Relaxed crystal structures

CsLuCl3 (P63/mmc), relaxed in r2SCAN+rVV10:
{"group": "P6_3/mmc", "cell": {"a": 7.462, "c": 6.009}, "sites": [["Cs", "2c", "1/3", "2/3", 0.25], ["Lu", "2a", 0, 0, 0], ["Cl", "6h", 0.8302, 0.6604, 0.25]]}

CsScCl3 (P63/mmc), relaxed in PBEsol:
{"group": "P6_3/mmc", "cell": {"a": 7.363, "c": 5.886}, "sites": [["Cs", "2c", "1/3", "2/3", 0.25], ["Sc", "2a", 0, 0, 0], ["Cl", "6h", 0.8361, 0.6722, 0.25]]}

CsAu4 (P63/mmc), relaxed in r2SCAN+rVV10:
{"group": "P6_3/mmc", "cell": {"a": 5.48, "c": 12.676}, "sites": [["Cs", "2a", 0, 0, 0], ["Au", "2c", "1/3", "2/3", 0.25], ["Au", "6h", 0.8325, 0.665, 0.25]]}

ArZrCl3 (P63/mmc), relaxed in r2SCAN+rVV10:
{"group": "P6_3/mmc", "cell": {"a": 7.32, "c": 6.011}, "sites": [["Ar", "2c", "1/3", "2/3", 0.25], ["Zr", "2a", 0, 0, 0], ["Cl", "6h", 0.8379, 0.6758, 0.25]]}

ArZrCl3 (P63/mmc), no spin, relaxed in r2SCAN+rVV10:
{"group": "P6_3/mmc", "cell": {"a": 7.311, "c": 6.012}, "sites": [["Ar", "2c", "1/3", "2/3", 0.25], ["Zr", "2a", 0, 0, 0], ["Cl", "6h", 0.8377, 0.6754, 0.25]]}

ArHfCl3 (P63/mmc), relaxed in r2SCAN+rVV10:
{"group": "P6_3/mmc", "cell": {"a": 7.306, "c": 5.924}, "sites": [["Ar", "2c", "1/3", "2/3", 0.25], ["Hf", "2a", 0, 0, 0], ["Cl", "6h", 0.839, 0.678, 0.25]]}

NeHfCl3 (P63/mmc), relaxed in r2SCAN+rVV10:
{"group": "P6_3/mmc", "cell": {"a": 7.083, "c": 5.912}, "sites": [["Ne", "2c", "1/3", "2/3", 0.25], ["Hf", "2a", 0, 0, 0], ["Cl", "6h", 0.834, 0.668, 0.25]]}

NeHfCl3 (P63/mmc), relaxed in r2SCAN:
{"group": "P6_3/mmc", "cell": {"a": 7.33, "c": 5.944}, "sites": [["Ne", "2c", "1/3", "2/3", 0.25], ["Hf", "2a", 0, 0, 0], ["Cl", "6h", 0.8395, 0.679, 0.25]]}
